Relaxed structures: amorphous SiO2/HfO2 with an oxide layer of 75% Dy and 25% Ho

Each slab has the added oxide between SiO2 below and HfO2 above. Learned potentials melted, quenched and relaxed it. DFT then relaxed only its middle, for up to 12 steps.

A slab (Dy6Hf24Ho2O108Si24), relaxed in r2SCAN:
164
Lattice="10.5 0 0 0 10.5 0 0 0 29" pbc="T T F"
O 4.816 9.271 5.249
O 5.303 1.534 5.375
O 2.946 6.941 5.472
O 7.318 10.379 5.46
O 1.127 8.597 5.563
O 5.71 4.229 5.676
Si 5.718 0.02 5.822
O 1.994 0.681 5.892
O 0.053 6.23 6.039
O 5.503 6.865 5.957
Si 4.252 7.87 5.964
O 3.381 3.003 6.223
O 7.854 5.862 6.175
Si 1.434 7.113 6.157
O 9.991 10.393 6.166
O 0.699 2.908 6.332
Si 5.011 2.874 6.257
O 8.59 2.023 6.449
Si 1.025 9.971 6.391
Si 8.499 0.38 6.472
Si 6.28 5.552 6.463
Si 2.096 2.129 6.648
Si 9.253 5.872 7.007
Si 9.8 2.844 7.179
O 5.594 0.103 7.445
O 3.852 8.416 7.431
O 9.397 4.352 7.545
O 5.571 2.79 7.801
O 1.685 7.072 7.777
O 1.512 9.627 7.921
O 8.112 10.235 7.915
O 6.005 5.307 8.064
O 2.183 1.842 8.253
O 9.069 6.907 8.27
Si 2.499 8.381 8.313
O 10.091 1.973 8.516
Si 6.66 10.375 8.627
Si 5.738 3.947 8.94
O 6.251 8.912 9.164
Si 0.977 1.818 9.324
O 7.264 4.229 9.64
Si 8.173 5.69 9.675
O 4.492 4.048 9.942
O 2.856 8.409 9.897
O 6.848 0.827 9.95
O 1.067 0.488 10.225
O 0.978 3.122 10.271
O 7.242 6.802 10.362
Si 6.543 8.207 10.568
O 9.264 5.304 10.794
O 5.113 7.931 11.248
Si 7.688 0.356 11.292
O 9.241 0.684 11.264
Si 3.596 8.469 11.332
Si 4.175 3.787 11.514
O 7.364 9.27 11.498
Si 0.303 0.404 11.664
Si 1.148 3.194 11.875
O 4.809 2.427 11.985
O 2.639 3.795 12.009
O 3.523 9.819 12.21
Si 9.184 4.845 12.38
O 4.717 5.09 12.41
O 2.992 7.346 12.396
O 0.882 1.706 12.487
O 0.527 9.58 12.487
O 7.086 1.102 12.616
O 8.019 3.68 12.6
O 0.142 4.167 12.633
Si 3.947 6.3 13.23
Dy 4.815 0.743 13.301
O 9.036 6.029 13.423
Si 7.53 2.461 13.556
Dy 1.928 9.136 13.995
O 3.216 1.89 14.183
O 2.867 5.509 14.151
O 5.043 6.988 14.202
O 6.121 2.606 14.341
O 8.664 2.006 14.573
Dy 4.295 3.695 14.61
O 1.091 7.515 15.174
O 1.055 0.13 15.334
Dy 9.445 6.5 15.441
O 3.78 10.004 15.4
O 7.686 7.894 15.74
O 7.525 5.201 15.805
Hf 6.122 6.584 15.913
Hf 2.733 1.163 15.958
Ho 10.033 1.441 16.01
Hf 2.228 6.092 16.01
O 0.665 4.963 16.081
O 4.274 5.324 16.226
O 4.006 2.691 16.575
O 1.28 2.442 16.82
O 5.796 7.842 17.5
O 2.338 7.681 17.578
O 9.704 7.892 17.646
Dy 7.702 9.093 17.578
Dy 7.738 4.193 17.743
O 9.668 10.496 17.691
O 2.345 0.026 17.836
O 5.931 0.03 17.789
Ho 4.175 9.211 17.824
O 9.296 2.63 17.905
O 9.549 5.357 17.889
O 5.973 5.453 17.908
Hf 0.596 4.007 18.024
Hf 4.428 4.059 18.027
O 2.448 5.001 17.985
Hf 0.751 9.031 18.121
O 6.177 2.896 18.433
Hf 5.793 1.208 19.347
O 3.873 2.499 19.284
Hf 9.587 1.216 19.355
Hf 2.503 6.529 19.433
Hf 9.439 6.645 19.414
Hf 5.953 6.73 19.437
O 7.698 7.834 19.399
Hf 2.404 1.261 19.479
O 0.793 2.481 19.502
O 4.157 7.742 19.531
O 0.786 7.776 19.668
O 7.727 0.445 19.782
O 0.64 10.392 19.829
O 0.685 5.227 19.858
O 4.234 5.219 19.864
O 7.755 5.283 19.869
O 4.146 10.484 19.853
O 2.453 1.164 21.516
O 5.949 1.16 21.518
O 9.453 1.159 21.522
O 2.455 6.414 21.524
O 5.951 6.41 21.527
O 9.45 6.41 21.526
O 2.448 3.887 21.719
O 5.949 3.886 21.718
O 9.454 3.883 21.717
O 2.449 9.138 21.721
O 5.951 9.133 21.717
O 9.45 9.134 21.713
Hf 0.7 4.998 22.011
Hf 4.199 5 22.012
Hf 7.702 5 22.009
Hf 4.202 10.248 22.004
Hf 7.7 10.249 22.003
Hf 0.699 10.25 22.003
Hf 2.45 2.411 23.104
Hf 5.949 2.413 23.102
Hf 9.451 2.413 23.104
Hf 2.45 7.664 23.108
Hf 5.951 7.662 23.108
Hf 9.451 7.666 23.106
O 0.708 1.118 23.476
O 4.202 1.118 23.476
O 7.693 1.121 23.474
O 0.699 3.558 23.537
O 4.196 3.558 23.532
O 7.702 3.56 23.529
O 0.707 6.37 23.48
O 4.201 6.367 23.486
O 7.702 6.37 23.482
O 0.696 8.811 23.53
O 4.202 8.807 23.53
O 7.701 8.811 23.53

A slab (Dy6Hf24Ho2O108Si24), relaxed in r2SCAN:
164
Lattice="10.5 0 0 0 10.5 0 0 0 29" pbc="T T F"
O 3.835 1.949 5.242
O 5.42 7.312 5.241
O 4.566 9.791 5.324
O 7.179 9.641 5.402
O 4.214 4.76 5.489
O 2.009 0.063 5.676
O 0.617 8.298 5.733
O 9.753 10.49 5.734
O 2.869 7.014 5.78
Si 5.799 8.831 5.807
Si 3.579 0.453 5.885
O 0.619 5.64 5.868
Si 4.319 6.324 5.984
O 7.817 1.751 6.091
Si 3.627 3.347 6.088
Si 8.202 0.136 6.214
Si 0.658 9.84 6.23
O 2.006 3.444 6.266
Si 1.352 7.005 6.328
O 9.778 3.491 6.376
Si 0.667 4.243 6.698
Si 8.435 2.931 7.076
O 5.976 8.555 7.4
O 3.978 0.544 7.463
O 4.425 3.103 7.484
O 7.401 4.099 7.599
O 4.625 6.351 7.587
O 0.725 9.852 7.839
O 8.092 10.269 7.809
O 1.272 7.04 7.962
Si 4.677 1.736 8.322
O 0.771 4.534 8.297
O 8.822 2.155 8.443
Si 5.634 7.336 8.413
O 6.238 1.427 8.646
Si 7.788 0.97 8.857
O 6.863 6.361 8.863
Si 7.156 4.771 9.078
Si 1.017 5.909 9.113
Si 0.86 9.648 9.433
O 3.721 1.823 9.589
O 4.888 8.109 9.647
O 2.354 9.107 9.754
O 5.959 4.064 9.924
O 10.188 6.263 9.948
O 8.434 4.52 10.034
O 0.547 0.569 10.153
O 2.239 5.869 10.211
O 10.216 8.743 10.163
O 8.281 0.626 10.358
Si 3.751 8.848 10.553
Si 9.758 1.056 10.988
Si 3.934 1.43 11.124
O 10.018 2.646 11.127
Si 9.988 7.417 11.08
O 4.182 10.285 11.192
O 5.439 2.052 11.442
Si 8.941 3.813 11.413
Si 6.116 3.568 11.488
Si 2.361 6.523 11.708
O 3.422 7.756 11.734
O 7.614 2.946 11.894
O 2.852 2.126 12.01
O 0.869 7.211 12.009
O 8.819 7.345 12.153
O 9.557 0.392 12.476
O 5.975 4.782 12.498
O 9.372 4.832 12.552
O 2.516 5.549 12.991
Ho 6.704 0.981 13.18
Dy 7.502 6.067 13.544
O 6.143 9.509 13.484
O 1.342 0.935 13.815
Si 10.249 0.827 13.896
O 5.013 2.18 13.861
Dy 0.346 6.067 13.941
Dy 2.783 2.652 14.065
O 9.404 2.203 14.258
O 5.624 6.827 14.407
O 0.808 4.02 14.696
O 1.685 7.503 14.751
Dy 3.652 6.304 14.982
Dy 1.944 9.6 15.113
O 10.027 10.333 15.125
Si 9.849 3.498 15.153
O 8.742 4.713 15.176
Hf 6.118 8.617 15.169
O 6.954 0.876 15.337
O 7.974 7.687 15.32
O 3.299 1.007 15.685
O 3.75 4.102 15.754
O 3.981 8.471 15.847
Ho 5.388 2.255 15.867
Dy 8.664 0.824 16.699
O 9.775 2.939 16.71
O 6.77 9.176 17.137
O 7.112 2.942 17.245
O 9.761 6.163 17.22
O 4.441 6.252 17.331
O 1.758 9.639 17.312
O 7.153 6.046 17.395
O 2.03 6.162 17.435
Hf 8.445 7.763 17.408
O 9.453 9.478 17.449
O 1.937 2.747 17.499
Hf 8.496 4.529 17.527
Hf 2.965 0.923 17.663
Hf 3.215 4.465 17.726
Hf 3.342 7.987 17.844
O 4.531 2.157 17.941
O 4.235 9.959 18.202
O 9.93 1.053 18.743
Hf 5.846 6.138 18.911
Hf 0.576 6.169 18.885
Hf 0.367 9.627 18.905
Hf 0.561 2.668 18.963
Hf 6.102 2.769 19.004
O 9.915 4.353 18.994
Hf 6.012 9.507 18.965
O 4.758 4.402 19.06
O 9.929 7.81 19.148
O 6.897 0.869 19.316
O 4.746 7.824 19.267
O 7.274 7.86 19.343
O 1.897 0.893 19.431
O 1.954 4.443 19.438
O 7.302 4.43 19.399
O 1.94 7.953 19.376
O 0.784 2.642 21.071
O 6.029 2.658 21.069
O 0.787 6.145 21.072
O 6.032 6.147 21.07
O 6.031 9.645 21.062
O 0.78 9.65 21.065
O 3.308 2.651 21.269
O 8.557 2.651 21.264
O 3.311 6.149 21.265
O 8.563 6.145 21.259
O 3.308 9.65 21.257
O 8.555 9.647 21.269
Hf 2.195 7.9 21.549
Hf 2.192 0.899 21.551
Hf 7.445 0.899 21.551
Hf 2.195 4.4 21.557
Hf 7.441 4.4 21.554
Hf 7.444 7.894 21.551
Hf 4.779 9.649 22.645
Hf 10.029 2.646 22.653
Hf 4.779 2.651 22.655
Hf 4.78 6.15 22.655
Hf 10.028 6.145 22.652
Hf 10.031 9.646 22.65
O 0.822 0.894 23.025
O 6.071 0.901 23.018
O 0.822 4.395 23.027
O 6.073 4.402 23.029
O 0.822 7.901 23.019
O 6.072 7.9 23.022
O 3.631 0.898 23.076
O 8.882 0.9 23.078
O 3.631 4.403 23.086
O 8.881 4.4 23.081
O 3.632 7.903 23.076
O 8.882 7.892 23.078

A slab (Dy6Hf24Ho2O108Si24), relaxed in r2SCAN:
164
Lattice="10.5 0 0 0 10.5 0 0 0 29" pbc="T T F"
O 3.696 0.195 5.14
O 1.957 2.213 5.178
O 0.95 10.071 5.227
O 6.264 9.827 5.341
O 7.103 7.134 5.514
O 8.821 9.131 5.523
Si 2.177 0.62 5.601
O 6.562 4.452 5.608
O 9.173 5.46 5.604
O 1.336 4.87 5.694
O 0.394 7.495 5.855
Si 5.102 0.3 5.997
Si 2.313 3.588 6.044
O 3.919 3.954 5.953
Si 7.304 8.705 5.968
Si 10.387 9.056 6.011
O 5.554 1.892 6.117
Si 7.601 5.665 6.051
Si 0.138 5.901 6.205
Si 5.445 3.518 6.411
O 2.238 0.575 7.209
O 4.855 10.169 7.481
O 2.057 3.175 7.592
O 6.982 8.707 7.582
O 10.259 9.547 7.554
O 7.612 5.646 7.673
O 0.058 5.784 7.819
O 5.776 3.847 8.001
Si 1.889 1.726 8.276
Si 5.565 8.991 8.347
O 4.657 7.613 8.386
O 0.335 1.472 8.673
O 2.815 5.919 8.742
Si 6.919 4.729 8.805
Si 10.296 10.442 8.883
Si 1.21 5.612 9.066
O 3.031 1.871 9.445
Si 4.285 6.385 9.384
O 5.756 5.649 9.543
O 8.779 10.334 9.498
O 7.967 4.132 9.808
O 5.486 9.572 9.843
O 1.296 4.277 10.006
O 0.552 6.763 10.016
O 0.74 9.73 10.002
O 7.782 1.78 10.729
Si 3.66 2.475 10.837
Si 8.253 0.28 10.979
O 4.011 6.508 11.017
O 9.985 3.007 11.073
Si 8.381 3.219 11.089
O 4.423 3.891 11.223
O 4.688 1.289 11.259
Si 5.333 10.281 11.283
Si 10.464 6.647 11.503
Si 0.869 3.722 11.551
O 8.875 6.412 11.638
Si 0.442 9.652 11.591
O 2.233 2.618 11.718
O 6.927 10.21 11.736
O 9.541 10.432 11.943
Si 4.733 5.37 12.017
O 0.428 8.099 12.146
O 0.725 5.344 12.195
O 1.687 10.328 12.349
O 6.286 5.772 12.364
O 7.905 3.69 12.509
O 4.584 9.485 12.453
Si 7.735 6.424 12.869
O 0.621 3.226 13.292
O 7.505 7.944 13.276
O 3.928 5.445 13.431
Hf 1.693 1.446 13.585
Dy 2.823 8.373 13.586
Dy 6.192 9.311 14.105
O 8.493 5.808 14.193
Dy 9.112 3.714 14.269
Dy 1.867 4.898 14.309
O 3.258 2.134 14.405
O 6.69 0.969 14.611
O 1.449 6.975 14.557
O 4.57 7.998 14.806
O 0.15 1.143 14.928
O 2.046 9.961 14.887
Ho 5.16 2.167 15.515
O 9.859 9.297 15.532
O 0.019 4.755 15.728
Dy 10.028 7.021 15.674
Si 0.65 10.251 15.668
Dy 4.659 6.053 15.824
Ho 8.305 0.653 16.06
O 5.745 4.136 16.135
O 2.925 4.614 16.117
O 8.765 2.835 16.158
O 6.907 9.426 16.309
O 1.073 10.405 17.243
O 6.486 6.843 17.332
O 6.796 1.825 17.426
O 0.942 7.686 17.38
O 4.092 2.273 17.524
O 0.695 2.47 17.529
Hf 9.682 3.968 17.495
O 4.075 10.071 17.498
O 3.989 7.521 17.559
O 9.356 6.085 17.68
Hf 5.721 8.843 17.725
Hf 2.424 3.589 17.785
Hf 2.421 8.943 17.959
Hf 5.893 3.732 18.142
O 9.104 0.263 18.284
O 7.852 4.292 18.399
O 3.958 4.713 18.442
O 0.951 4.807 18.611
Hf 0.499 1.113 18.993
Hf 7.603 6.317 18.967
Hf 0.431 6.678 19.026
Hf 4.115 0.954 19.121
Hf 7.55 1.163 19.165
O 5.961 10.346 19.166
Hf 4.343 6.423 19.283
O 2.301 10.327 19.409
O 2.431 2.368 19.551
O 9.411 2.398 19.589
O 5.976 5.233 19.579
O 2.361 7.533 19.581
O 5.898 7.769 19.6
O 5.745 2.388 19.684
O 9.232 7.556 19.672
O 0.59 1.221 21.275
O 4.087 1.222 21.273
O 7.592 1.222 21.274
O 0.592 6.471 21.272
O 4.095 6.473 21.274
O 7.596 6.472 21.27
O 0.595 3.75 21.472
O 4.096 3.749 21.474
O 7.598 3.75 21.471
O 0.595 8.999 21.468
O 4.095 9.001 21.468
O 7.593 9 21.465
Hf 2.344 2.638 21.759
Hf 5.847 2.639 21.758
Hf 9.345 2.637 21.76
Hf 2.345 7.888 21.755
Hf 5.844 7.888 21.753
Hf 9.344 7.888 21.753
Hf 0.595 5.223 22.86
Hf 4.096 5.223 22.86
Hf 7.598 5.227 22.858
Hf 0.593 10.474 22.858
Hf 4.093 10.475 22.858
Hf 7.593 10.472 22.857
O 2.342 1.269 23.232
O 5.841 1.27 23.23
O 9.343 1.27 23.235
O 2.346 6.519 23.228
O 5.847 6.52 23.227
O 9.345 6.523 23.231
O 2.344 4.077 23.288
O 5.848 4.08 23.285
O 9.346 4.081 23.285
O 2.344 9.328 23.28
O 5.844 9.328 23.281
O 9.342 9.329 23.277

A slab (Dy6Hf24Ho2O108Si24), relaxed in r2SCAN:
164
Lattice="10.5 0 0 0 10.5 0 0 0 29" pbc="T T F"
O 6.327 1.685 5.136
O 8.274 3.358 5.054
O 5.627 4.313 5.37
O 10.084 5.055 5.463
O 4.597 10.316 5.496
O 1.891 0.118 5.594
Si 6.782 3.162 5.626
O 0.167 2.249 5.769
Si 9.652 3.538 5.91
O 1.067 7.062 5.916
O 9.02 7.674 5.936
O 9.786 10.264 5.895
O 7.184 9.766 5.998
Si 5.993 0.391 6.063
O 3.271 8.268 6.135
O 3.303 5.57 6.211
Si 3.222 9.884 6.216
Si 0.534 0.724 6.298
Si 10.114 6.482 6.274
Si 8.67 9.215 6.426
Si 4.653 4.762 6.635
Si 2.508 6.942 6.628
O 6.888 3.154 7.254
O 4.352 3.371 7.472
O 9.363 3.619 7.493
O 5.704 0.952 7.587
O 5.41 5.811 7.601
O 3.261 10.345 7.768
O 0.81 0.624 7.927
O 9.987 6.098 7.866
O 8.748 9.251 8.048
Si 5.638 2.513 8.06
O 2.224 7.022 8.22
Si 9.175 4.836 8.532
O 6.569 7.898 8.546
Si 2.168 0.381 8.817
O 7.698 5.417 8.796
Si 6.348 6.304 8.801
O 2.769 1.827 9.257
Si 7.742 8.842 9.263
O 5.792 2.727 9.627
O 2.722 4.614 9.553
Si 2.218 6.162 9.649
O 9.562 4.414 10.043
O 5.508 6.08 10.136
O 1.932 9.965 10.139
O 8.725 7.917 10.22
O 7.241 10.035 10.17
Si 2.595 3.092 10.262
O 0.879 6.006 10.54
O 2.781 7.485 10.561
O 1.166 2.794 10.922
Si 1.719 8.599 10.892
Si 5.417 2.861 11.194
O 3.812 3.025 11.322
Si 10.201 5.188 11.319
Si 5.694 5.823 11.719
Si 9.28 7.905 11.727
O 0.369 8.531 11.664
O 6.161 4.215 11.805
O 9.223 1.869 11.981
Ho 7.752 0.296 12.12
O 6.073 1.704 12.053
O 9.445 6.36 12.13
Si 0.198 2.521 12.237
O 4.193 6.005 12.268
O 6.782 6.701 12.44
O 10.304 4.114 12.529
O 8.528 8.806 12.815
O 0.981 1.808 13.393
Dy 7.606 3.165 13.455
O 3.512 8.312 13.54
Si 3.764 6.66 13.708
O 7.438 1.114 14.214
O 2.495 5.899 14.223
Dy 6.998 7.773 14.312
O 5.67 9.511 14.547
O 5.756 3.155 14.577
O 5.121 6.507 14.621
O 3.58 0.305 14.839
Si 4.054 9.217 14.839
Hf 5.575 1.231 15.023
O 7.983 4.437 15.107
Dy 1.841 1.752 15.37
O 3.309 3.157 15.877
O 0.331 3.624 15.994
Dy 5.944 4.983 15.96
Dy 2.024 5.047 16.115
O 7.555 6.769 16.127
O 3.77 8.397 16.166
O 0.275 6.504 16.251
Hf 9.363 5.137 16.361
O 5.72 1.309 16.936
O 1.843 1.232 17.585
O 5.484 6.377 17.783
O 9.249 1.156 17.929
O 5.669 3.824 17.855
O 9.101 3.807 17.93
O 2.323 6.392 17.866
Ho 3.816 2.498 17.989
O 9.113 8.799 17.961
O 5.721 8.905 18.024
Dy 7.381 2.32 18.132
O 9.069 6.298 18.072
Hf 3.88 7.755 18.147
O 1.983 8.893 18.055
O 1.973 3.805 18.151
Hf 0.374 7.553 18.193
Hf 7.341 7.561 18.21
Hf 0.309 2.408 18.354
O 3.934 0.788 19.328
Hf 5.556 5.034 19.533
Hf 9.128 10.205 19.453
Hf 2.092 10.277 19.465
O 7.239 0.788 19.576
Hf 9.046 4.989 19.645
Hf 2.229 5.131 19.611
Hf 5.608 10.137 19.585
O 0.429 6.154 19.668
O 7.26 6.174 19.706
O 0.427 0.916 19.769
O 3.923 6.248 19.775
O 3.836 8.855 19.945
O 0.186 3.594 20.024
O 7.372 3.637 19.986
O 3.897 3.668 19.96
O 7.408 8.808 19.976
O 0.295 8.865 19.956
O 2.094 10.001 21.649
O 2.094 4.752 21.654
O 5.595 4.756 21.656
O 9.086 4.756 21.656
O 5.595 10.004 21.651
O 9.085 10.005 21.651
O 2.097 2.225 21.845
O 9.097 2.229 21.849
O 2.096 7.475 21.847
O 9.095 7.478 21.849
O 5.599 2.228 21.851
O 5.597 7.477 21.851
Hf 0.347 3.341 22.137
Hf 3.847 3.341 22.136
Hf 7.346 3.345 22.14
Hf 0.347 8.589 22.133
Hf 3.848 8.59 22.134
Hf 7.346 8.594 22.137
Hf 2.097 0.753 23.232
Hf 5.598 0.755 23.236
Hf 9.096 0.756 23.235
Hf 2.097 6.004 23.237
Hf 5.598 6.005 23.241
Hf 9.095 6.006 23.24
O 0.345 4.71 23.608
O 3.847 4.71 23.61
O 7.344 4.712 23.618
O 0.344 9.96 23.602
O 3.846 9.959 23.605
O 7.345 9.961 23.613
O 0.348 1.901 23.662
O 3.846 1.9 23.663
O 7.348 1.902 23.663
O 0.347 7.152 23.663
O 3.846 7.152 23.664
O 7.348 7.154 23.665

A slab (Dy6Hf24Ho2O108Si24), relaxed in r2SCAN:
164
Lattice="10.5 0 0 0 10.5 0 0 0 30" pbc="T T F"
O 10.432 10.447 5.446
O 2.629 0.649 5.546
O 0.204 5.222 5.544
O 7.85 9.579 5.569
O 0.784 2.546 5.724
O 2.8 4.302 5.663
O 8.093 5.905 5.735
O 5.471 4.987 5.775
O 6.049 7.687 5.928
O 9.876 7.841 5.897
O 5.212 10.276 5.943
Si 1.084 0.961 6.027
Si 1.238 4.073 6.125
Si 9.383 9.387 6.139
Si 6.55 6.152 6.242
Si 9.622 6.257 6.244
O 4.524 2.376 6.259
Si 6.425 9.243 6.327
Si 4.026 0.804 6.415
Si 4.257 4.004 6.358
O 1.032 0.646 7.615
O 1.184 4.244 7.737
O 9.28 9.691 7.744
O 6.723 6.075 7.836
O 3.598 0.367 7.948
O 4.113 4.438 7.916
O 9.85 6.064 7.863
O 6.734 9.429 7.929
Si 2.177 0.593 8.737
Si 8.024 10.09 8.692
O 7.815 1.216 8.783
Si 0.467 5.274 8.757
O 5.628 2.714 9.062
Si 4.804 4.08 9.33
O 2.262 2.067 9.392
Si 6.408 6.464 9.354
O 5.192 7.555 9.375
O 1.464 6.357 9.467
Si 6.824 1.937 9.855
O 1.754 10.074 9.905
O 10.424 4.351 9.983
O 5.824 5.119 10.006
O 7.943 9.49 10.162
O 7.65 6.982 10.298
O 3.625 3.978 10.438
O 6.064 0.863 10.808
Si 2.781 2.665 10.771
O 7.754 2.863 10.773
Si 4.581 8.057 10.795
O 4.13 9.609 10.753
Si 1.775 6.769 11.021
O 3.369 7.063 11.2
Si 7.443 8.354 11.197
Si 1.208 9.743 11.419
Si 0.392 4.173 11.53
O 1.017 8.114 11.478
O 10.205 10.361 11.467
Si 4.732 0.38 11.558
O 3.657 1.607 11.608
O 1.55 3.011 11.77
O 5.913 8.129 11.751
O 1.141 5.568 11.951
Si 8.228 2.804 12.334
O 9.664 3.638 12.394
O 8.212 8.889 12.524
O 1.98 10.23 12.733
Si 9.186 10.259 12.721
O 8.453 1.22 12.764
O 5.005 0.057 13.092
O 7.213 3.507 13.292
Dy 2.51 1.676 14.002
O 9.808 9.896 14.141
O 3.628 8.364 14.251
Si 4.592 9.618 14.381
O 4.285 2.727 14.581
Dy 1.325 8.757 14.809
Dy 7.293 4.949 14.9
O 10.104 7.223 14.897
O 6.005 9.15 15.01
O 1.85 3.969 15.097
O 5.05 5.386 15.107
O 3.857 0.219 15.36
O 1.216 0.691 15.377
Dy 8.271 8.771 15.423
O 9.48 4.122 15.492
Hf 0.482 5.525 15.59
Ho 5.673 1.582 15.836
O 2.1 6.869 15.764
Hf 3.686 4.131 15.927
Ho 9.817 1.95 16.084
O 7.308 6.901 16.07
Dy 4.991 7.297 16.061
O 7.968 0.509 16.174
O 6.76 3.411 16.178
O 4.004 2.525 17.224
Dy 2.389 0.253 17.382
O 3.641 8.618 17.391
O 3.493 5.491 17.526
O 1.019 8.903 17.468
O 0.604 5.715 17.552
O 8.772 8.771 17.601
O 0.795 1.762 17.652
O 6.263 8.816 17.809
Hf 2.273 7.141 17.867
O 6.225 1.634 17.968
O 6.045 5.558 17.953
O 8.79 2.328 18.149
Hf 7.201 3.637 18.089
Hf 7.519 0.023 18.169
Hf 7.506 7.046 18.289
O 8.531 5.12 18.401
O 3.796 0.244 19.088
Hf 10.254 8.904 19.148
Hf 4.791 8.911 19.257
O 9.045 0.072 19.434
Hf 10.347 1.767 19.356
Hf 4.633 2.089 19.373
Hf 4.594 5.293 19.422
Hf 10.228 5.509 19.363
O 3.695 7.161 19.447
O 1.058 7.173 19.634
O 9.066 7.253 19.585
O 3.472 3.645 19.735
O 6.037 3.61 19.67
O 6.287 0.004 19.83
O 1.022 0.067 19.76
O 0.49 3.652 19.864
O 6.358 7.31 19.932
O 4.908 8.993 21.306
O 10.314 5.51 21.443
O 4.987 5.583 21.428
O 10.285 1.763 21.496
O 10.284 8.835 21.453
O 2.29 8.899 21.532
O 5.102 1.934 21.589
O 2.368 5.437 21.591
O 2.307 1.781 21.677
Hf 6.294 0.094 21.825
Hf 1.467 3.645 21.819
Hf 1.261 7.1 21.837
Hf 1.179 0.096 21.901
O 7.562 5.138 21.881
Hf 6.503 6.964 22.008
O 7.538 8.99 22.052
O 7.613 1.506 22.477
Hf 3.777 8.872 22.946
Hf 6.415 3.443 22.967
Hf 9.141 5.324 23.065
Hf 3.897 5.573 23.1
Hf 9.199 8.665 23.103
Hf 3.829 1.686 23.198
Hf 9.374 1.986 23.198
O 0.138 3.649 23.344
O 3.053 3.65 23.269
O 10.447 7.076 23.407
O 2.634 7.19 23.435
O 5.126 7.402 23.382
O 5.072 10.409 23.394
O 2.523 0.033 23.508
O 8.007 7.016 23.526
O 10.046 0.06 23.551
O 8.225 3.596 23.907
O 5.585 4.929 23.886
O 5.355 2.376 24.206

A slab (Dy6Hf24Ho2O108Si24), relaxed in r2SCAN:
164
Lattice="10.5 0 0 0 10.5 0 0 0 29" pbc="T T F"
O 8.019 7.15 5.12
O 6.321 9.27 5.226
O 5.318 6.712 5.372
O 4.869 4.063 5.513
O 8.17 0.663 5.575
O 5.598 1.404 5.747
Si 6.573 7.713 5.698
O 0.346 6.641 5.767
O 3.066 2.214 5.925
Si 6.651 0.181 6.012
O 2.818 5.676 6.019
Si 4.449 5.534 6.113
O 0.367 1.914 6.163
Si 4.62 2.615 6.245
Si 9.285 6.987 6.159
O 8.524 3.012 6.345
Si 9.27 1.555 6.441
O 1.88 10.378 6.49
Si 1.857 1.486 6.722
Si 1.638 6.504 6.769
O 9.398 8.479 6.811
O 8.886 5.684 7.041
O 2.342 7.92 7.089
O 6.735 7.722 7.318
Si 8.494 4.187 7.457
O 6.513 10.289 7.61
O 4.791 5.529 7.708
Si 1.972 9.331 7.724
O 9.37 0.597 7.764
O 4.869 2.918 7.847
Si 9.541 9.507 8.067
O 7.057 4.287 8.158
O 1.124 5.967 8.236
O 2.27 1.735 8.31
Si 6.81 8.898 8.428
O 9.59 3.572 8.485
Si 5.484 4.293 8.502
O 0.569 9.319 8.56
O 3.149 9.835 8.716
O 8.333 9.045 9.038
Si 3.116 0.806 9.416
O 5.867 8.652 9.73
Si 1.294 5.941 9.815
O 4.584 1.255 9.982
O 5.037 4.391 10.03
Si 9.871 3.559 10.08
O 0.519 4.631 10.23
O 2.864 5.87 10.253
O 2.695 3.221 10.554
O 2.165 0.716 10.734
O 0.082 2.251 10.733
Si 3.622 4.518 10.81
O 0.656 7.071 10.756
O 8.617 3.899 11.034
Si 1.649 2.158 11.244
Si 5.726 8.95 11.348
Si 5.378 1.421 11.425
O 6.465 2.635 11.517
O 6.172 0.006 11.607
O 4.231 8.785 11.982
Si 7.377 3.844 12.104
O 6.684 5.306 12.19
O 6.729 7.971 12.181
Si 0.129 6.579 12.266
O 3.803 4.817 12.358
O 9.125 6.987 12.556
O 4.366 1.66 12.658
O 0.565 5.099 12.74
O 1.653 2.365 12.823
Dy 3.107 7.014 12.815
Si 6.637 6.643 13.131
O 1.001 7.576 13.256
O 7.965 3.569 13.609
Dy 10.278 3.234 13.667
O 5.153 6.777 13.82
Ho 3.397 3.319 13.988
Ho 4.082 10.311 13.972
O 7.551 6.478 14.521
Dy 9.603 7.935 14.456
O 9.544 1.375 14.713
O 2.761 5.586 14.691
O 5.933 10.257 14.726
O 3.353 8.323 14.911
O 0.891 9.722 14.968
O 3.414 1.499 15.233
O 1.347 3.187 15.321
O 5.209 4.392 15.251
O 9.793 4.702 15.302
Hf 7.848 4.69 15.55
Si 10.235 0.192 15.564
Dy 7.395 0.787 15.667
Hf 4.345 6.33 15.651
O 8.97 9.657 15.721
Hf 1.261 5.108 16.015
O 0.349 7.174 16.1
Hf 1.992 8.643 16.416
O 7.089 2.954 16.488
Hf 2.331 2.027 16.841
O 3.02 3.992 16.939
O 0.347 0.809 16.957
O 2.927 7 17.099
Hf 5.133 3.666 17.213
O 8.211 5.686 17.309
O 5.158 5.707 17.421
O 2.796 10.229 17.404
O 7.322 0.192 17.777
O 0.489 5.306 17.811
O 4.224 1.896 17.89
Hf 9.884 7.122 18.064
O 0.596 8.781 18.249
O 8.234 8.085 18.53
O 1.229 2.457 18.656
O 5.109 8.885 18.844
O 6.312 3.719 18.88
Hf 0.587 0.218 18.977
Hf 4.121 0.186 19.01
Dy 7.679 2.027 19.009
Dy 4.035 6.7 19.091
Hf 7.609 5.229 19.238
O 9.117 3.63 19.283
Hf 7.032 9.406 19.259
Hf 0.592 4.207 19.442
O 9.322 0.627 19.742
O 5.94 0.741 19.833
O 2.222 5.725 19.82
O 9.498 6.092 19.784
O 2.362 0.464 19.86
O 6.03 6.277 19.867
O 0.595 4.66 21.447
O 4.091 4.661 21.449
O 7.6 4.664 21.449
O 0.591 9.911 21.441
O 4.101 9.912 21.442
O 7.595 9.913 21.442
O 0.599 1.939 21.63
O 4.094 1.94 21.635
O 7.596 1.939 21.635
O 0.596 7.185 21.639
O 4.096 7.188 21.637
O 7.594 7.188 21.637
Hf 2.345 0.822 21.92
Hf 5.845 0.822 21.923
Hf 9.347 0.82 21.922
Hf 2.345 6.069 21.932
Hf 5.844 6.072 21.929
Hf 9.345 6.069 21.932
Hf 0.598 3.404 23.028
Hf 4.095 3.404 23.03
Hf 7.598 3.405 23.028
Hf 0.595 8.655 23.026
Hf 4.096 8.656 23.026
Hf 7.595 8.659 23.026
O 9.349 2.255 23.448
O 2.341 4.695 23.405
O 5.846 4.698 23.4
O 9.35 4.697 23.406
O 2.343 9.946 23.388
O 9.345 9.949 23.397
O 5.847 9.951 23.398
O 2.345 2.252 23.455
O 5.845 2.258 23.451
O 2.348 7.505 23.458
O 5.844 7.508 23.455
O 9.344 7.507 23.454
